Relaxed point defects in MgSc4Al6O16 (C2/m)

Each is one defect in a periodic cell, named by the atoms that it adds and removes. Nearby atoms may have rearranged, and its site needn't be the most stable one. Unless it was free, the lattice is the bulk crystal's, which may come from another functional.

One O vacancy (Al24Mg4O63Sc16), relaxed in r2SCAN:
107
Lattice="-6.9292 -6.0054 4.9486 6.9292 -6.0054 -4.9486 20.3431 0 -0.0219" pbc="T T T"
Al 13.852 -6.012 -4.252
Al 24.021 -6.006 -4.254
O 9.955 -6.002 -3.88
O 20.126 -6.004 -3.895
O 12.951 -7.379 -3.581
O 23.127 -7.375 -3.595
O 5.33 -6.006 -3.648
O 15.496 -6.007 -3.65
O 12.956 -4.638 -3.586
O 23.139 -4.628 -3.591
Al 19.505 -7.552 -3.169
Al 9.33 -7.549 -3.155
Al 19.504 -4.454 -3.171
Al 9.334 -4.45 -3.152
Sc 6.016 -7.677 -2.474
Sc 16.182 -7.666 -2.485
Sc 6.009 -4.355 -2.512
Sc 16.177 -4.342 -2.489
Al 12.854 -7.553 -1.799
Al 2.689 -7.547 -1.794
Al 12.851 -4.453 -1.809
Al 2.697 -4.443 -1.79
O 9.227 -7.379 -1.379
O 19.404 -7.375 -1.389
O 9.24 -4.641 -1.375
O 19.406 -4.632 -1.392
O 6.717 -9.195 -1.275
O 16.885 -9.19 -1.276
O 11.794 -8.823 -1.277
O 21.973 -8.818 -1.29
O 6.691 -5.99 -1.311
O 16.86 -6.003 -1.315
O 11.793 -3.182 -1.282
O 21.978 -3.178 -1.284
O 16.882 -2.818 -1.281
O 9.435 -10.377 -1.203
O 19.608 -10.375 -1.204
O 4.358 -7.63 -1.193
O 14.522 -7.637 -1.196
O 14.518 -4.37 -1.201
O 4.379 -4.331 -1.198
O 9.41 -1.648 -1.205
O 19.607 -1.631 -1.211
O 2.084 -5.993 -1.065
O 12.233 -6.003 -1.08
Al 8.338 -6.005 -0.72
Al 18.51 -6.002 -0.733
Sc 5.098 -9.297 -0.001
Sc 15.261 -9.297 -0.014
Sc 0.022 -8.697 0.004
Sc 10.168 -8.721 -0.01
Mg 5.094 -5.998 -0.005
Mg 15.261 -6.002 -0.013
Sc 0.005 -3.295 -0.002
Sc 10.169 -3.281 -0.018
Sc 5.058 -2.684 0.019
Sc 15.257 -2.712 -0.017
Al 1.834 -6.011 0.725
Al 12.007 -6.001 0.704
O 8.105 -6.004 1.062
O 18.285 -6.002 1.052
O 0.739 -10.384 1.183
O 10.907 -10.378 1.173
O 3.461 -9.195 1.249
O 5.82 -7.634 1.182
O 16.006 -7.638 1.178
O 15.996 -4.37 1.17
O 5.83 -4.347 1.163
O 13.632 -2.817 1.248
O 0.739 -1.628 1.182
O 10.908 -1.628 1.176
O 13.636 -9.191 1.25
O -1.608 -8.822 1.292
O 8.544 -8.823 1.255
O 3.492 -5.993 1.291
O 13.658 -6.004 1.286
O -1.622 -3.181 1.262
O 8.547 -3.183 1.257
O 3.462 -2.813 1.257
O 0.938 -7.383 1.364
O 11.11 -7.375 1.356
O 0.942 -4.629 1.364
O 11.113 -4.629 1.36
Al 7.486 -7.555 1.789
Al 17.674 -7.547 1.787
Al 7.492 -4.452 1.787
Al 17.664 -4.45 1.774
Sc 4.131 -7.67 2.462
Sc 14.339 -7.667 2.454
Sc 4.167 -4.347 2.474
Sc 14.333 -4.336 2.455
Al 11.009 -7.554 3.134
Al 0.833 -4.479 3.145
Al 11.013 -4.452 3.137
Al 0.728 -7.69 3.182
O -2.78 -7.369 3.589
O 7.389 -7.375 3.566
O 4.838 -6.006 3.633
O 15.018 -6.001 3.623
O -2.782 -4.625 3.574
O 7.381 -4.631 3.564
O 0.212 -6.012 3.872
O 10.391 -6.004 3.862
Al -3.68 -5.99 4.234
Al 6.487 -6.007 4.218
Mg 3.218 -6.016 4.925
Mg 13.414 -6.009 4.916
